Relaxed structures from a DFT study of these cases:
- MoO2Cl2 adsorbed on a full inhibitor layer of phenol (bound by phenol → C6H5O* + H*; 1.7 per nm²) on amorphous Si3N4 with 4.3 NH2 and 4.3 NH per nm²
- the reaction N-H* + MoO2Cl2 → N-MoO2Cl* + HCl at a full inhibitor layer of phenol (bound by phenol → C6H5O* + H*; 1.7 per nm²) on amorphous Si3N4 with 4.3 NH2 and 4.3 NH per nm²
- the reaction [C6H5O]* + MoO2Cl2 → Cl* + [C6H5O]MoO2Cl at a full inhibitor layer of phenol (bound by phenol → C6H5O* + H*; 1.7 per nm²) on amorphous Si3N4 with 4.3 NH2 and 4.3 NH per nm²
- MoO2Cl2 adsorbed on a full inhibitor layer of phenol (bound by phenol → C6H5O* + H*; 1.7 per nm²), less one molecule per cell, on amorphous Si3N4 with 4.3 NH2 and 4.3 NH per nm²
- the reaction N-H* + MoO2Cl2 → N-MoO2Cl* + HCl at a full inhibitor layer of phenol (bound by phenol → C6H5O* + H*; 1.7 per nm²), less one molecule per cell, on amorphous Si3N4 with 4.3 NH2 and 4.3 NH per nm²
- the reaction [C6H5O]* + MoO2Cl2 → Cl* + [C6H5O]MoO2Cl at a full inhibitor layer of phenol (bound by phenol → C6H5O* + H*; 1.7 per nm²), less one molecule per cell, on amorphous Si3N4 with 4.3 NH2 and 4.3 NH per nm²

They can include metastable forms and reference structures, such as a clean host or a free molecule. Learned potentials proposed many of the starting structures, and made any amorphous part.

A slab (C12Cl2H40MoN46O4Si31), relaxed in r2SCAN+rVV10 with the first 39 atoms held:
136
Lattice="10.7284 0 0 0.5929 10.8538 0 0 0 27.5" pbc="T T F"
H 2.188 4.547 6
H 5.754 2.33 6.18
H 10.494 4.261 6.169
H 3.997 7.335 6.398
H 6.981 8.052 6.417
H 3.483 2.948 6.589
H 6.258 10.457 6.727
H 5.228 4.859 6.786
Si 1.007 4.577 6.898
H 1.956 8.568 7.009
H 10.335 1.802 7.178
N 3.734 6.919 7.282
Si 5.192 1.868 7.478
N 3.711 2.662 7.536
N 8.811 6.255 7.483
H 2.967 10.382 7.474
N 5.474 0.144 7.553
H 8.732 0.884 7.605
H 11.187 8.916 7.608
N 0.959 6.191 7.706
Si 7.428 7.49 7.714
N 8.138 0.096 7.828
Si 4.791 5.75 7.882
Si 2.231 7.385 7.867
N 10.335 8.554 8.019
N 1.193 3.546 8.275
Si 10.277 6.88 8.401
N 3.258 10.443 8.433
Si 10.619 2.415 8.501
N 6.178 6.616 8.522
Si 6.697 0.455 8.707
N 6.376 2.136 8.839
Si 2.889 3.427 8.774
Si 9.291 9.658 8.783
Si 8.696 4.95 8.914
N 7.897 8.588 8.904
N 9.094 3.269 8.985
N 3.942 4.813 9.137
N 2.371 7.853 9.543
N 0.525 1.155 9.533
Si 2.238 0.787 9.61
Si 3.476 9.244 9.614
Si 7.535 3.027 9.801
N 9.805 5.966 9.798
N 7.258 4.731 9.857
N 3.068 2.236 10.008
N 4.948 8.59 10.009
Si 6.611 8.913 10.026
Si 6.429 6.186 10.215
N 7.007 10.537 10.335
N 9.516 10.693 10.283
Si 10.432 0.341 10.825
Si 3.949 5.002 10.847
N 3.333 10.52 10.808
Si 1.982 6.992 11.111
N 6.985 7.603 11.107
N 2.325 5.268 11.306
N 5.028 6.206 11.254
N 0.842 9.657 11.281
N 8.065 2.576 11.385
H 1.842 9.625 11.406
Si 10.042 5.75 11.465
Si 8.319 10.44 11.495
N 4.627 3.674 11.626
Si 4.719 7.862 11.617
Si 3.618 2.352 11.667
N 0.417 7.037 11.808
N 10.578 4.153 11.888
H 7.309 2.702 12.054
N 3.003 7.901 12.178
N 8.991 8.921 12.236
N 10.486 1.315 12.263
Si 9.548 2.796 12.297
Si 10.667 8.615 12.275
Si 4.173 10.551 12.307
N 4.504 1.105 12.418
H 5.225 3.833 12.431
Si 1.486 4.192 12.464
N 8.669 6.026 12.452
Si 7.946 7.569 12.517
N 2.179 2.581 12.623
N 5.149 9.192 12.624
N 7.232 0.337 12.959
Si 1.221 1.236 13.278
H 8.78 5.605 13.368
H 5.731 9.086 13.448
N 2.796 10.6 13.376
Si 5.822 1.134 13.514
Si 2.509 8.886 13.568
H 8.299 10.739 13.741
N 9.064 3.064 13.946
N 0.74 8.85 13.898
N 6.141 2.748 13.98
N 7.12 7.737 14.002
N 1.449 4.756 14.087
H 0.577 9.843 14.114
H 7.107 3.031 14.153
H 0.964 5.62 14.298
H 9.624 3.752 14.437
H 6.661 6.956 14.446
H 8.999 2.226 14.511
H 5.512 3.193 14.634
H 2.3 4.696 14.629
H 7.471 8.397 14.682
O 5.418 0.203 14.839
N 0.71 1.338 14.91
O 10.026 6.723 15.04
H 3.485 2.007 15.107
Cl 3.511 8.107 15.18
O 9.198 9.48 15.239
H 0.285 2.186 15.251
H 1.385 0.996 15.581
Mo 10.221 8.234 15.808
C 4.886 0.646 16.009
C 3.879 1.612 16.038
O 0.984 8.777 16.849
C 5.375 0.113 17.2
H 6.751 10.219 17.157
C 3.372 2.045 17.259
H 2.588 2.795 17.271
H 1.042 6.183 17.385
C 1.814 8.164 17.722
Cl 9.088 7.694 17.758
C 1.765 6.784 17.927
H 2.779 10.015 18.206
C 4.866 0.56 18.411
C 2.74 8.951 18.405
C 3.865 1.527 18.451
C 2.648 6.197 18.82
H 2.614 5.126 18.98
H 5.265 0.156 19.334
C 3.614 8.349 19.295
H 3.474 1.87 19.401
C 3.576 6.974 19.506
H 4.339 8.958 19.82
H 4.268 6.511 20.197

A slab (C6ClH35N46OSi31), relaxed in r2SCAN+rVV10 with the first 39 atoms held:
120
Lattice="10.7284 0 0 0.5929 10.8538 0 0 0 27.5" pbc="T T F"
H 2.188 4.547 6
H 5.754 2.33 6.18
H 10.494 4.261 6.169
H 3.997 7.335 6.398
H 6.981 8.052 6.417
H 3.483 2.948 6.589
H 6.258 10.457 6.727
H 5.228 4.859 6.786
Si 1.007 4.577 6.898
H 1.956 8.568 7.009
H 10.335 1.802 7.178
N 3.734 6.919 7.282
Si 5.192 1.868 7.478
N 3.711 2.662 7.536
N 8.811 6.255 7.483
H 2.967 10.382 7.474
N 5.474 0.144 7.553
H 8.732 0.884 7.605
H 11.187 8.916 7.608
N 0.959 6.191 7.706
Si 7.428 7.49 7.714
N 8.138 0.096 7.828
Si 4.791 5.75 7.882
Si 2.231 7.385 7.867
N 10.335 8.554 8.019
N 1.193 3.546 8.275
Si 10.277 6.88 8.401
N 3.258 10.443 8.433
Si 10.619 2.415 8.501
N 6.178 6.616 8.522
Si 6.697 0.455 8.707
N 6.376 2.136 8.839
Si 2.889 3.427 8.774
Si 9.291 9.658 8.783
Si 8.696 4.95 8.914
N 7.897 8.588 8.904
N 9.094 3.269 8.985
N 3.942 4.813 9.137
N 2.371 7.853 9.543
N 0.523 1.155 9.534
Si 2.235 0.787 9.612
Si 3.476 9.244 9.617
Si 7.534 3.029 9.795
N 9.794 5.959 9.786
N 7.257 4.732 9.859
N 3.061 2.238 10.015
N 4.95 8.595 10.04
Si 6.618 8.907 10.04
Si 6.437 6.19 10.219
N 7.005 10.536 10.34
N 9.513 10.69 10.281
Si 10.433 0.331 10.822
Si 3.957 5 10.848
N 3.329 10.521 10.811
Si 1.985 6.992 11.101
N 7.014 7.597 11.115
N 2.334 5.266 11.302
N 5.036 6.206 11.262
N 0.837 9.648 11.261
N 8.065 2.579 11.375
Si 10.047 5.749 11.445
H 1.832 9.629 11.419
Si 8.322 10.438 11.493
N 4.627 3.666 11.632
Si 4.703 7.858 11.637
Si 3.599 2.355 11.679
N 0.408 7.04 11.721
N 10.579 4.146 11.85
H 7.309 2.668 12.048
N 3.002 7.888 12.203
N 10.476 1.311 12.261
Si 9.551 2.797 12.274
Si 10.675 8.604 12.283
N 8.994 8.944 12.272
Si 4.14 10.541 12.322
N 4.473 1.1 12.442
H 5.213 3.831 12.443
Si 1.479 4.201 12.446
N 8.712 6.049 12.482
Si 7.964 7.582 12.54
N 2.163 2.592 12.64
N 5.168 9.197 12.634
N 7.227 0.368 12.944
Si 1.197 1.228 13.29
H 8.73 5.531 13.351
N 2.762 10.588 13.387
Si 5.802 1.126 13.516
Si 2.432 8.869 13.585
H 5.524 9.096 13.572
H 7.776 0.012 13.72
N 0.748 8.625 13.832
N 9.078 3.095 13.929
N 6.14 2.725 14.016
N 1.407 4.835 14.057
H 1.11 5.804 14.142
N 7.256 7.692 14.093
H 7.114 3.006 14.152
H 9.684 3.778 14.374
H 9.092 2.262 14.507
H 6.612 7.011 14.462
H 2.241 4.713 14.618
H 7.194 8.57 14.584
H 11.105 9.216 14.568
H 5.534 3.179 14.685
O 5.426 0.158 14.837
N 0.705 1.427 14.926
H 3.589 2.09 15.08
H 0.477 2.362 15.235
Cl 3.424 8.223 15.295
H 1.364 1.021 15.578
C 4.789 0.541 15.977
C 3.865 1.585 16.001
H 6.384 9.884 17.111
C 5.674 10.702 17.15
C 3.257 1.94 17.201
H 2.541 2.755 17.21
C 4.459 0.204 18.338
C 3.551 1.257 18.374
H 5.282 10.508 19.244
H 3.072 1.537 19.304

A molecule (C6ClH5MoO3), relaxed in r2SCAN+rVV10:
16
C6ClH5MoO3
O -0.866 1.03 -0.916
C 0.003 0.404 -0.07
C 1.069 1.151 0.423
C 1.967 0.55 1.292
C 1.804 -0.78 1.664
C 0.734 -1.513 1.163
C -0.176 -0.927 0.295
H 1.177 2.183 0.116
H 2.799 1.124 1.679
H 2.508 -1.244 2.343
H 0.602 -2.549 1.45
H -1.011 -1.491 -0.104
Mo -2.223 0.591 -2.121
O -2.098 -1.031 -2.556
O -2.054 1.535 -3.505
Cl -4.236 0.966 -1.154

A slab (C6Cl2H34MoN46O3Si31), relaxed in r2SCAN+rVV10 with the first 39 atoms held:
123
Lattice="10.7284 0 0 0.5929 10.8538 0 0 0 27.5" pbc="T T F"
H 2.188 4.547 6
H 5.754 2.33 6.18
H 10.494 4.261 6.169
H 3.997 7.335 6.398
H 6.981 8.052 6.417
H 3.483 2.948 6.589
H 6.258 10.457 6.727
H 5.228 4.859 6.786
Si 1.007 4.577 6.898
H 1.956 8.568 7.009
H 10.335 1.802 7.178
N 3.734 6.919 7.282
Si 5.192 1.868 7.478
N 3.711 2.662 7.536
N 8.811 6.255 7.483
H 2.967 10.382 7.474
N 5.474 0.144 7.553
H 8.732 0.884 7.605
H 11.187 8.916 7.608
N 0.959 6.191 7.706
Si 7.428 7.49 7.714
N 8.138 0.096 7.828
Si 4.791 5.75 7.882
Si 2.231 7.385 7.867
N 10.335 8.554 8.019
N 1.193 3.546 8.275
Si 10.277 6.88 8.401
N 3.258 10.443 8.433
Si 10.619 2.415 8.501
N 6.178 6.616 8.522
Si 6.697 0.455 8.707
N 6.376 2.136 8.839
Si 2.889 3.427 8.774
Si 9.291 9.658 8.783
Si 8.696 4.95 8.914
N 7.897 8.588 8.904
N 9.094 3.269 8.985
N 3.942 4.813 9.137
N 2.371 7.853 9.543
Si 2.233 0.789 9.62
N 0.516 1.132 9.56
Si 3.468 9.256 9.632
Si 7.535 3.032 9.798
N 9.796 5.951 9.783
N 7.258 4.735 9.866
N 3.077 2.236 10.003
Si 6.625 8.907 10.038
N 4.955 8.632 10.05
Si 6.424 6.193 10.215
N 7.043 10.537 10.334
N 9.601 10.565 10.331
Si 3.959 5.029 10.843
N 3.318 10.526 10.827
Si 10.495 0.293 10.92
Si 1.966 7.016 11.078
N 7.022 7.586 11.089
N 8.113 2.559 11.348
N 2.337 5.312 11.301
N 5.016 6.246 11.25
Si 10.015 5.738 11.447
Si 8.331 10.424 11.507
Si 3.649 2.394 11.65
N 4.679 3.701 11.589
Si 4.679 7.893 11.64
N 0.875 9.673 11.644
N 11.094 7.047 11.693
N 10.581 4.165 11.87
H 7.368 2.488 12.03
N 2.98 7.945 12.155
N 10.556 1.359 12.295
Si 9.574 2.798 12.289
Si 10.529 8.538 12.306
N 8.89 8.903 12.332
Si 4.195 10.592 12.315
N 4.525 1.135 12.399
H 5.226 3.865 12.431
Si 1.488 4.26 12.44
N 8.707 6.049 12.512
N 2.23 2.697 12.597
Si 7.861 7.53 12.566
N 5.185 9.213 12.65
Si 2.052 9.286 12.823
N 7.264 0.424 12.914
H 8.561 5.366 13.245
Si 1.296 1.398 13.325
N 2.799 10.71 13.388
Si 5.829 1.134 13.522
H 5.271 9.04 13.644
H 7.852 0.124 13.692
N 9.038 3.093 13.923
N 0.781 8.539 13.881
N 6.099 2.735 14.05
N 1.403 4.864 14.05
N 7.004 7.541 14.055
H 1.037 7.579 14.105
H 7.06 3.042 14.206
H 0.697 5.525 14.345
H 9.679 3.713 14.408
H 9.057 2.233 14.468
H 6.95 8.427 14.541
H 2.244 4.977 14.598
H 7.297 6.838 14.721
O 5.394 0.138 14.779
H 5.477 3.114 14.752
N 0.959 1.812 14.932
O 9.941 10.575 14.859
H 1.128 2.759 15.233
H 1.066 1.131 15.667
Cl 10.079 6.963 15.835
Mo 10.639 9.31 15.752
H 3.682 10.693 15.917
C 5.119 0.485 16.08
O 1.404 9.831 16.337
H 7.116 1.145 16.502
C 3.842 0.251 16.576
C 6.118 1.001 16.899
Cl 9.319 9.456 17.632
C 3.563 0.545 17.905
C 5.825 1.294 18.225
H 2.569 0.352 18.291
C 4.549 1.073 18.731
H 6.605 1.686 18.867
H 4.33 1.298 19.767

A slab (C6Cl2H34MoN46O3Si31), relaxed in r2SCAN+rVV10 with the first 39 atoms held:
123
Lattice="10.7284 0 0 0.5929 10.8538 0 0 0 27.5" pbc="T T F"
H 2.188 4.547 6
H 5.754 2.33 6.18
H 10.494 4.261 6.169
H 3.997 7.335 6.398
H 6.981 8.052 6.417
H 3.483 2.948 6.589
H 6.258 10.457 6.727
H 5.228 4.859 6.786
Si 1.007 4.577 6.898
H 1.956 8.568 7.009
H 10.335 1.802 7.178
N 3.734 6.919 7.282
Si 5.192 1.868 7.478
N 3.711 2.662 7.536
N 8.811 6.255 7.483
H 2.967 10.382 7.474
N 5.474 0.144 7.553
H 8.732 0.884 7.605
H 11.187 8.916 7.608
N 0.959 6.191 7.706
Si 7.428 7.49 7.714
N 8.138 0.096 7.828
Si 4.791 5.75 7.882
Si 2.231 7.385 7.867
N 10.335 8.554 8.019
N 1.193 3.546 8.275
Si 10.277 6.88 8.401
N 3.258 10.443 8.433
Si 10.619 2.415 8.501
N 6.178 6.616 8.522
Si 6.697 0.455 8.707
N 6.376 2.136 8.839
Si 2.889 3.427 8.774
Si 9.291 9.658 8.783
Si 8.696 4.95 8.914
N 7.897 8.588 8.904
N 9.094 3.269 8.985
N 3.942 4.813 9.137
N 2.371 7.853 9.543
Si 2.234 0.789 9.62
N 0.517 1.132 9.56
Si 3.468 9.256 9.632
Si 7.535 3.032 9.799
N 9.796 5.951 9.784
N 7.257 4.735 9.864
N 3.078 2.236 10.003
N 4.956 8.63 10.049
Si 6.626 8.907 10.038
Si 6.425 6.193 10.215
N 7.042 10.536 10.334
N 9.6 10.568 10.331
Si 3.959 5.029 10.843
N 3.32 10.526 10.827
Si 10.495 0.294 10.919
Si 1.966 7.016 11.077
N 7.026 7.584 11.087
N 2.337 5.312 11.301
N 5.017 6.247 11.251
N 8.112 2.564 11.352
Si 10.015 5.738 11.446
Si 8.33 10.426 11.507
Si 3.649 2.395 11.65
N 4.678 3.702 11.589
Si 4.678 7.893 11.64
N 0.875 9.673 11.641
N 11.094 7.047 11.692
N 10.58 4.167 11.876
H 7.365 2.512 12.035
N 2.98 7.946 12.154
N 10.557 1.36 12.294
Si 9.574 2.798 12.292
Si 10.528 8.538 12.302
N 8.89 8.906 12.332
Si 4.197 10.593 12.316
N 4.524 1.137 12.403
H 5.23 3.865 12.428
Si 1.489 4.26 12.441
N 8.7 6.047 12.507
N 2.229 2.696 12.596
Si 7.861 7.531 12.565
N 5.186 9.214 12.646
Si 2.052 9.287 12.82
N 7.262 0.424 12.914
Si 1.296 1.397 13.325
H 8.6 5.396 13.275
N 2.798 10.709 13.387
Si 5.831 1.139 13.522
H 5.296 9.041 13.638
H 7.856 0.131 13.691
N 9.046 3.079 13.931
N 0.781 8.537 13.878
N 6.106 2.743 14.039
N 1.412 4.86 14.053
N 7.008 7.548 14.056
H 1.038 7.578 14.101
H 7.071 3.037 14.203
H 9.671 3.717 14.412
H 0.714 5.527 14.355
H 9.094 2.219 14.475
H 2.255 4.957 14.6
H 6.986 8.427 14.558
H 5.485 3.129 14.737
H 7.258 6.821 14.711
O 5.404 0.146 14.785
O 9.967 10.586 14.823
N 0.961 1.803 14.935
H 1.122 2.753 15.234
H 1.112 1.125 15.666
Mo 10.618 9.309 15.733
Cl 10.079 6.955 15.823
H 3.696 10.555 15.881
C 5.078 0.492 16.074
O 1.365 9.813 16.371
C 3.812 0.171 16.55
H 7.013 1.302 16.53
C 6.019 1.091 16.907
Cl 9.212 9.462 17.55
C 3.484 0.462 17.867
H 2.499 0.2 18.235
C 5.677 1.379 18.223
C 4.411 1.07 18.707
H 6.412 1.837 18.874
H 4.154 1.291 19.735

A slab (C6H34N46OSi31), relaxed in r2SCAN+rVV10 with the first 39 atoms held:
118
Lattice="10.7284 0 0 0.5929 10.8538 0 0 0 27.5" pbc="T T F"
H 2.188 4.547 6
H 5.754 2.33 6.18
H 10.494 4.261 6.169
H 3.997 7.335 6.398
H 6.981 8.052 6.417
H 3.483 2.948 6.589
H 6.258 10.457 6.727
H 5.228 4.859 6.786
Si 1.007 4.577 6.898
H 1.956 8.568 7.009
H 10.335 1.802 7.178
N 3.734 6.919 7.282
Si 5.192 1.868 7.478
N 3.711 2.662 7.536
N 8.811 6.255 7.483
H 2.967 10.382 7.474
N 5.474 0.144 7.553
H 8.732 0.884 7.605
H 11.187 8.916 7.608
N 0.959 6.191 7.706
Si 7.428 7.49 7.714
N 8.138 0.096 7.828
Si 4.791 5.75 7.882
Si 2.231 7.385 7.867
N 10.335 8.554 8.019
N 1.193 3.546 8.275
Si 10.277 6.88 8.401
N 3.258 10.443 8.433
Si 10.619 2.415 8.501
N 6.178 6.616 8.522
Si 6.697 0.455 8.707
N 6.376 2.136 8.839
Si 2.889 3.427 8.774
Si 9.291 9.658 8.783
Si 8.696 4.95 8.914
N 7.897 8.588 8.904
N 9.094 3.269 8.985
N 3.942 4.813 9.137
N 2.371 7.853 9.543
Si 2.236 0.791 9.616
N 0.519 1.131 9.56
Si 3.467 9.256 9.634
Si 7.534 3.031 9.793
N 9.796 5.954 9.781
N 7.258 4.733 9.869
N 3.072 2.243 10.01
N 4.957 8.629 10.047
Si 6.627 8.905 10.04
Si 6.422 6.193 10.212
N 7.046 10.537 10.342
N 9.6 10.568 10.326
Si 3.948 5.042 10.84
N 3.339 10.537 10.818
Si 10.506 0.261 10.911
Si 1.953 7.039 11.094
N 7.033 7.577 11.08
N 2.328 5.323 11.295
N 5.018 6.247 11.253
N 8.095 2.556 11.354
Si 10.026 5.742 11.441
Si 8.342 10.411 11.505
N 4.656 3.712 11.597
Si 4.67 7.896 11.639
N 0.902 9.649 11.608
Si 3.64 2.396 11.656
N 11.089 7.044 11.728
N 10.584 4.151 11.826
H 7.346 2.582 12.038
N 2.989 7.955 12.165
N 10.538 1.344 12.287
Si 9.576 2.793 12.258
N 8.89 8.902 12.333
Si 4.203 10.592 12.304
N 4.532 1.145 12.41
H 5.237 3.884 12.41
Si 1.485 4.252 12.413
Si 10.55 8.555 12.381
N 8.718 6.04 12.516
Si 7.876 7.525 12.55
N 2.217 2.685 12.615
N 5.205 9.22 12.638
N 7.282 0.401 12.941
Si 2.028 9.284 12.87
H 8.504 5.318 13.19
Si 1.272 1.365 13.306
N 2.823 10.721 13.38
Si 5.847 1.147 13.506
H 5.315 9.04 13.627
H 8.385 10.851 13.721
N 9.084 3.133 13.907
N 0.73 8.736 13.868
N 6.14 2.754 14.005
N 1.386 4.88 14.034
N 7.019 7.527 14.046
H 1.076 5.844 14.08
H 7.096 3.059 14.191
H 9.72 3.808 14.324
H 9.138 2.305 14.494
H 5.47 3.205 14.613
H 2.241 4.798 14.571
H 0.788 8.059 14.614
H 7.024 8.381 14.587
H 7.166 6.739 14.659
O 5.436 0.181 14.813
N 0.848 1.682 14.941
H 0.786 2.661 15.194
H 1.449 1.21 15.604
H 3.716 10.364 15.752
C 4.965 0.554 16.038
C 3.713 0.097 16.446
H 6.728 1.643 16.588
C 5.745 1.318 16.905
C 3.24 0.422 17.712
H 2.267 0.061 18.024
C 5.259 1.637 18.168
C 4.006 1.196 18.576
H 5.872 2.228 18.839
H 3.634 1.445 19.562

A slab (C6H34N46OSi31), relaxed in r2SCAN+rVV10 with the first 39 atoms held:
118
Lattice="10.7284 0 0 0.5929 10.8538 0 0 0 27.5" pbc="T T F"
H 2.188 4.547 6
H 5.754 2.33 6.18
H 10.494 4.261 6.169
H 3.997 7.335 6.398
H 6.981 8.052 6.417
H 3.483 2.948 6.589
H 6.258 10.457 6.727
H 5.228 4.859 6.786
Si 1.007 4.577 6.898
H 1.956 8.568 7.009
H 10.335 1.802 7.178
N 3.734 6.919 7.282
Si 5.192 1.868 7.478
N 3.711 2.662 7.536
N 8.811 6.255 7.483
H 2.967 10.382 7.474
N 5.474 0.144 7.553
H 8.732 0.884 7.605
H 11.187 8.916 7.608
N 0.959 6.191 7.706
Si 7.428 7.49 7.714
N 8.138 0.096 7.828
Si 4.791 5.75 7.882
Si 2.231 7.385 7.867
N 10.335 8.554 8.019
N 1.193 3.546 8.275
Si 10.277 6.88 8.401
N 3.258 10.443 8.433
Si 10.619 2.415 8.501
N 6.178 6.616 8.522
Si 6.697 0.455 8.707
N 6.376 2.136 8.839
Si 2.889 3.427 8.774
Si 9.291 9.658 8.783
Si 8.696 4.95 8.914
N 7.897 8.588 8.904
N 9.094 3.269 8.985
N 3.942 4.813 9.137
N 2.371 7.853 9.543
Si 2.236 0.792 9.615
N 0.519 1.128 9.554
Si 3.465 9.257 9.636
Si 7.534 3.031 9.792
N 9.796 5.954 9.781
N 7.259 4.734 9.872
N 3.067 2.247 10.014
Si 6.626 8.907 10.038
N 4.957 8.634 10.052
Si 6.419 6.193 10.211
N 7.047 10.537 10.341
N 9.602 10.564 10.323
Si 3.947 5.041 10.841
N 3.339 10.54 10.818
Si 10.509 0.256 10.904
Si 1.955 7.039 11.096
N 7.024 7.58 11.083
N 2.328 5.321 11.298
N 5.016 6.247 11.251
N 8.097 2.555 11.351
Si 10.028 5.743 11.443
Si 8.345 10.407 11.503
N 4.652 3.713 11.604
Si 4.673 7.896 11.642
N 0.907 9.647 11.608
Si 3.636 2.397 11.66
N 11.091 7.044 11.727
N 10.586 4.15 11.822
H 7.35 2.571 12.036
N 2.991 7.954 12.167
N 10.54 1.342 12.273
Si 9.58 2.79 12.253
N 8.895 8.897 12.323
Si 4.201 10.593 12.305
N 4.532 1.146 12.408
H 5.229 3.887 12.42
Si 1.483 4.253 12.418
Si 10.553 8.555 12.379
N 8.732 6.049 12.53
Si 7.876 7.528 12.548
N 2.216 2.684 12.631
N 5.202 9.219 12.651
N 7.281 0.394 12.937
Si 2.03 9.284 12.875
H 8.423 5.288 13.118
Si 1.263 1.357 13.304
N 2.825 10.722 13.384
Si 5.851 1.151 13.5
H 5.236 9.033 13.646
H 7.796 0.003 13.72
N 9.089 3.127 13.898
N 0.728 8.738 13.868
N 6.182 2.748 14.002
N 1.386 4.884 14.038
N 7.009 7.514 14.042
H 7.157 3.021 14.148
H 1.041 5.837 14.08
H 9.694 3.834 14.307
H 9.176 2.31 14.496
H 6.926 8.4 14.524
H 2.258 4.847 14.553
H 0.782 8.073 14.623
H 5.567 3.21 14.656
H 7.302 6.808 14.702
O 5.453 0.189 14.819
N 0.797 1.661 14.928
H 3.626 2.118 15.126
H 0.78 2.628 15.222
H 1.296 1.103 15.607
C 4.864 0.577 15.98
C 3.935 1.616 16.037
H 6.513 9.932 17.079
C 5.792 10.739 17.142
C 3.368 1.967 17.257
H 2.646 2.775 17.293
C 4.618 0.237 18.352
C 3.705 1.284 18.419
H 5.478 10.545 19.249
H 3.257 1.559 19.365

A slab (C6H34N46OSi31), relaxed in r2SCAN+rVV10 with the first 39 atoms held:
118
Lattice="10.7284 0 0 0.5929 10.8538 0 0 0 27.5" pbc="T T F"
H 2.188 4.547 6
H 5.754 2.33 6.18
H 10.494 4.261 6.169
H 3.997 7.335 6.398
H 6.981 8.052 6.417
H 3.483 2.948 6.589
H 6.258 10.457 6.727
H 5.228 4.859 6.786
Si 1.007 4.577 6.898
H 1.956 8.568 7.009
H 10.335 1.802 7.178
N 3.734 6.919 7.282
Si 5.192 1.868 7.478
N 3.711 2.662 7.536
N 8.811 6.255 7.483
H 2.967 10.382 7.474
N 5.474 0.144 7.553
H 8.732 0.884 7.605
H 11.187 8.916 7.608
N 0.959 6.191 7.706
Si 7.428 7.49 7.714
N 8.138 0.096 7.828
Si 4.791 5.75 7.882
Si 2.231 7.385 7.867
N 10.335 8.554 8.019
N 1.193 3.546 8.275
Si 10.277 6.88 8.401
N 3.258 10.443 8.433
Si 10.619 2.415 8.501
N 6.178 6.616 8.522
Si 6.697 0.455 8.707
N 6.376 2.136 8.839
Si 2.889 3.427 8.774
Si 9.291 9.658 8.783
Si 8.696 4.95 8.914
N 7.897 8.588 8.904
N 9.094 3.269 8.985
N 3.942 4.813 9.137
N 2.371 7.853 9.543
Si 2.235 0.79 9.616
N 0.518 1.13 9.56
Si 3.47 9.255 9.631
Si 7.536 3.029 9.794
N 9.796 5.955 9.782
N 7.258 4.731 9.87
N 3.069 2.244 10.011
N 4.959 8.622 10.038
Si 6.627 8.906 10.041
Si 6.424 6.192 10.211
N 7.044 10.538 10.343
N 9.598 10.57 10.329
Si 3.947 5.045 10.838
N 3.346 10.536 10.814
Si 10.506 0.262 10.913
Si 1.952 7.041 11.094
N 7.037 7.575 11.078
N 2.327 5.325 11.295
N 5.021 6.246 11.256
N 8.094 2.552 11.358
Si 10.026 5.741 11.441
Si 8.34 10.414 11.511
N 4.65 3.713 11.593
Si 4.669 7.896 11.634
N 0.903 9.647 11.605
Si 3.635 2.399 11.658
N 11.088 7.044 11.73
N 10.584 4.151 11.829
H 7.345 2.596 12.043
N 2.991 7.955 12.164
N 10.542 1.343 12.289
Si 9.577 2.791 12.262
N 8.891 8.903 12.338
Si 4.204 10.594 12.302
N 4.527 1.151 12.42
H 5.272 3.882 12.374
Si 1.484 4.255 12.415
Si 10.551 8.556 12.381
N 8.712 6.035 12.51
Si 7.88 7.524 12.547
N 2.215 2.689 12.618
N 5.21 9.225 12.618
Si 2.03 9.287 12.867
N 7.278 0.393 12.955
H 8.544 5.337 13.221
Si 1.277 1.365 13.312
N 2.824 10.722 13.37
Si 5.846 1.154 13.508
H 5.402 9.054 13.594
H 8.368 10.824 13.734
N 9.091 3.133 13.912
N 0.733 8.738 13.868
N 6.165 2.767 13.962
N 1.394 4.882 14.037
N 7.022 7.54 14.047
H 1.11 5.854 14.088
H 7.118 3.069 14.171
H 9.745 3.79 14.331
H 5.463 3.306 14.445
H 9.135 2.302 14.495
H 2.243 4.771 14.577
H 7.1 6.724 14.634
H 0.789 8.064 14.615
H 7.093 8.374 14.613
O 5.456 0.183 14.821
N 0.871 1.674 14.949
H 0.856 2.641 15.244
H 1.392 1.117 15.614
H 4.235 9.374 15.588
C 4.614 0.407 15.872
C 4.281 10.269 16.196
H 5.449 2.298 16.44
C 4.691 1.558 16.655
C 3.42 10.444 17.269
H 2.699 9.67 17.503
C 3.817 1.727 17.724
C 2.875 0.753 18.031
H 3.882 2.626 18.325
H 2.196 0.89 18.863
